Relaxed structures: Ir(001) on SrSnO3(001) (orthorhombic perovskite structure)

The metal film is strained to fit the substrate, and the learned potential PET-MAD placed it. DFT then relaxed the substrate's upper half and the film's two nearest planes, with the rest of the film rigid.

The interface (24 Ir, 24 O, 8 Sn and 8 Sr atoms), relaxed in r2SCAN+rVV10:
64
Lattice="5.7132 0 0 0 8.0662 0 0 0 28.9651" pbc="T T F"
O 4.584 0.073 5.5
O 4.584 3.951 5.5
O 2.585 6.045 6.09
Sr 5.703 6.045 6.175
Sr 0.027 2.012 6.402
Sn 2.982 4.079 6.592
Sn 2.982 8.012 6.593
O 2.601 2.013 6.692
O 1.198 4.247 7.628
O 1.197 7.845 7.628
O 3.991 4.28 8.316
O 3.99 7.815 8.317
O 5.606 2.014 8.949
Sn 0.018 0.004 9.339
Sn 0.018 4.025 9.338
Sr 2.989 2.015 9.396
Sr 2.68 6.046 9.419
O 0.127 6.048 9.71
O 1.616 0.286 10.606
O 1.616 3.747 10.606
O 4.499 0.261 10.991
O 4.511 3.764 11.004
O 3.035 6.043 11.939
Sn 2.881 0.014 12.219
Sr 0.136 1.993 12.201
Sn 2.89 4.017 12.231
Sr 5.629 6.016 12.235
O 2.749 2.019 12.514
O 1.264 7.689 13.445
O 1.343 4.4 13.569
O 4.224 4.121 13.848
O 4.216 8.011 13.827
O 0.425 2.031 14.626
Sr 2.914 6.09 14.807
Sr 3.021 2.061 14.959
Sn 0.104 0.078 15.192
Sn 0.097 3.955 15.24
O 5.447 6.013 15.588
O 2.063 0.034 15.892
O 2.031 4.327 16.282
Ir 4.992 3.062 17.726
Ir 4.989 5.793 17.691
Ir 2.125 0.347 17.817
Ir 4.984 0.394 17.758
Ir 2.11 3.007 17.824
Ir 2.136 5.731 17.845
Ir 0.686 1.716 19.587
Ir 3.548 1.72 19.58
Ir 0.633 4.406 19.619
Ir 3.647 4.409 19.58
Ir 0.679 7.08 19.602
Ir 3.59 7.086 19.569
Ir 2.123 0.369 21.484
Ir 4.98 0.369 21.484
Ir 2.123 3.058 21.484
Ir 4.98 3.058 21.484
Ir 2.123 5.746 21.484
Ir 4.98 5.746 21.484
Ir 0.695 1.713 23.401
Ir 3.551 1.713 23.401
Ir 0.695 4.402 23.401
Ir 3.551 4.402 23.401
Ir 0.695 7.091 23.401
Ir 3.551 7.091 23.401

The substrate's slab alone (24 O, 8 Sn and 8 Sr atoms), relaxed in r2SCAN+rVV10:
40
Lattice="5.7132 0 0 0 8.0662 0 0 0 28.9651" pbc="T T F"
O 4.584 0.073 5.5
O 4.584 3.951 5.5
O 2.585 6.045 6.09
Sr 5.703 6.045 6.175
Sr 0.027 2.012 6.402
Sn 2.982 4.079 6.592
Sn 2.982 8.012 6.593
O 2.601 2.013 6.692
O 1.198 4.247 7.628
O 1.197 7.845 7.628
O 3.991 4.28 8.316
O 3.99 7.815 8.317
O 5.606 2.014 8.949
Sn 0.018 0.004 9.339
Sn 0.018 4.025 9.338
Sr 2.989 2.015 9.396
Sr 2.68 6.046 9.419
O 0.127 6.048 9.71
O 1.616 0.286 10.606
O 1.616 3.747 10.606
O 4.492 0.27 11.027
O 4.491 3.758 11.026
O 2.975 6.048 11.883
Sr 0.136 2.015 12.21
Sr 5.533 6.048 12.175
Sn 2.871 0.002 12.265
Sn 2.872 4.027 12.266
O 2.744 2.015 12.651
O 1.129 4.28 13.284
O 1.129 7.816 13.284
O 4.045 4.252 13.982
O 4.044 7.844 13.982
O 5.452 2.015 14.905
Sn 0.12 4.082 15.008
Sn 0.119 8.014 15.008
Sr 2.88 2.015 15.199
Sr 2.842 6.048 15.44
O 5.44 6.048 15.517
O 1.72 0.078 16.102
O 1.72 3.952 16.102

The strained film alone (24 Ir atoms), relaxed in r2SCAN+rVV10:
24
Lattice="5.7132 0 0 0 8.0662 0 0 0 28.9651" pbc="T T F"
Ir 2.739 0.072 18.321
Ir 5.596 0.072 18.321
Ir 2.739 2.76 18.321
Ir 5.596 2.76 18.321
Ir 2.739 5.449 18.321
Ir 5.596 5.449 18.321
Ir 1.311 1.416 20.09
Ir 4.168 1.416 20.09
Ir 1.311 4.104 20.09
Ir 4.168 4.104 20.09
Ir 1.311 6.793 20.09
Ir 4.168 6.793 20.09
Ir 2.74 0.073 21.987
Ir 5.597 0.073 21.987
Ir 2.74 2.761 21.987
Ir 5.597 2.761 21.987
Ir 2.74 5.45 21.987
Ir 5.597 5.45 21.987
Ir 1.312 1.417 23.905
Ir 4.169 1.417 23.905
Ir 1.312 4.106 23.905
Ir 4.169 4.106 23.905
Ir 1.312 6.794 23.905
Ir 4.169 6.794 23.905
